Relaxed structures: Ir(001) on SrHfO3(001) (orthorhombic perovskite structure)

The metal film is strained to fit the substrate, and the learned potential PET-MAD placed it. DFT then relaxed the substrate's upper half and the film's two nearest planes, with the rest of the film rigid.

The interface (8 Hf, 24 Ir, 24 O and 8 Sr atoms), relaxed in r2SCAN+rVV10:
64
Lattice="5.781 0 0 0 8.1393 0 0 0 28.9243" pbc="T T F"
O 3.882 4.115 5.5
O 3.882 8.093 5.5
O 0.201 2.034 6.038
Sr 2.749 2.035 6.189
Sr 2.731 6.104 6.349
Hf 5.54 0.048 6.476
Hf 5.539 4.021 6.476
O 0.145 6.104 6.472
O 1.655 0.17 7.608
O 1.655 3.899 7.608
O 4.643 0.25 8.194
O 4.643 3.819 8.194
O 3.046 6.104 8.876
Sr 0.161 2.034 9.342
Hf 2.835 4.086 9.261
Sr 5.63 6.104 9.323
Hf 2.835 8.123 9.261
O 2.79 2.035 9.633
O 1.257 4.371 10.545
O 1.257 7.838 10.545
O 4.139 4.354 10.93
O 4.138 7.853 10.93
O 5.658 2.033 11.829
Sr 3.027 2.033 12.149
Sr 2.743 6.103 12.131
Hf 5.751 4.078 12.185
Hf 5.751 8.128 12.185
O 0.134 6.103 12.542
O 1.656 0.362 13.395
O 1.656 3.704 13.394
O 4.454 0.187 13.806
O 4.455 3.878 13.806
O 2.899 6.102 14.63
Sr 5.761 2.032 14.954
Sr 5.479 6.102 14.997
Hf 2.779 4.096 15.079
Hf 2.779 8.107 15.079
O 3.106 2.031 15.542
O 0.902 4.196 15.824
O 0.902 8.007 15.824
Ir 3.679 2.03 17.638
Ir 0.837 4.681 17.754
Ir 3.713 4.772 17.773
Ir 3.713 7.427 17.773
Ir 0.836 7.518 17.755
Ir 0.799 2.03 17.962
Ir 5.06 0.677 19.539
Ir 5.06 3.382 19.538
Ir 2.197 6.099 19.526
Ir 5.259 6.099 19.527
Ir 2.332 0.667 19.569
Ir 2.332 3.392 19.569
Ir 0.825 2.03 21.424
Ir 3.715 2.03 21.424
Ir 0.825 4.743 21.424
Ir 3.715 4.743 21.424
Ir 0.825 7.456 21.424
Ir 3.715 7.456 21.424
Ir 2.27 0.674 23.341
Ir 5.16 0.674 23.341
Ir 2.27 3.387 23.341
Ir 5.16 3.387 23.341
Ir 2.27 6.1 23.341
Ir 5.16 6.1 23.341

The substrate's slab alone (8 Hf, 24 O and 8 Sr atoms), relaxed in r2SCAN+rVV10:
40
Lattice="5.781 0 0 0 8.1393 0 0 0 28.9243" pbc="T T F"
O 3.882 4.115 5.5
O 3.882 8.093 5.5
O 0.201 2.034 6.038
Sr 2.749 2.035 6.189
Sr 2.731 6.104 6.349
Hf 5.54 0.048 6.476
Hf 5.539 4.021 6.476
O 0.145 6.104 6.472
O 1.655 0.17 7.608
O 1.655 3.899 7.608
O 4.643 0.25 8.194
O 4.643 3.819 8.194
O 3.046 6.104 8.876
Sr 0.161 2.034 9.342
Hf 2.835 4.086 9.261
Sr 5.63 6.104 9.323
Hf 2.835 8.123 9.261
O 2.79 2.035 9.633
O 1.257 4.371 10.545
O 1.257 7.838 10.545
O 4.138 4.354 10.942
O 4.138 7.855 10.942
O 5.692 2.035 11.835
Sr 3.054 2.035 12.122
Sr 2.739 6.104 12.148
Hf 5.729 4.083 12.213
Hf 5.729 8.126 12.213
O 0.154 6.104 12.589
O 1.761 0.246 13.274
O 1.761 3.824 13.274
O 4.559 0.173 13.871
O 4.559 3.896 13.871
Hf 2.656 0.048 14.992
Hf 2.656 4.021 14.992
O 3.042 6.104 14.992
Sr 5.629 6.104 15.121
Sr 5.644 2.035 15.298
O 3.095 2.035 15.433
O 1.001 4.117 15.972
O 1.001 8.092 15.972

The strained film alone (24 Ir atoms), relaxed in r2SCAN+rVV10:
24
Lattice="5.781 0 0 0 8.1393 0 0 0 28.9243" pbc="T T F"
Ir 2.06 1.867 18.157
Ir 4.951 1.867 18.157
Ir 2.06 4.58 18.157
Ir 4.951 4.58 18.157
Ir 2.06 7.293 18.157
Ir 4.951 7.293 18.157
Ir 0.616 0.51 19.901
Ir 3.506 0.51 19.901
Ir 0.616 3.223 19.901
Ir 3.506 3.223 19.901
Ir 0.616 5.936 19.901
Ir 3.506 5.936 19.901
Ir 2.062 1.868 21.781
Ir 4.952 1.868 21.781
Ir 2.062 4.581 21.781
Ir 4.952 4.581 21.781
Ir 2.062 7.294 21.781
Ir 4.952 7.294 21.781
Ir 0.616 0.511 23.698
Ir 3.507 0.511 23.698
Ir 0.616 3.224 23.698
Ir 3.507 3.224 23.698
Ir 0.616 5.938 23.698
Ir 3.507 5.938 23.698
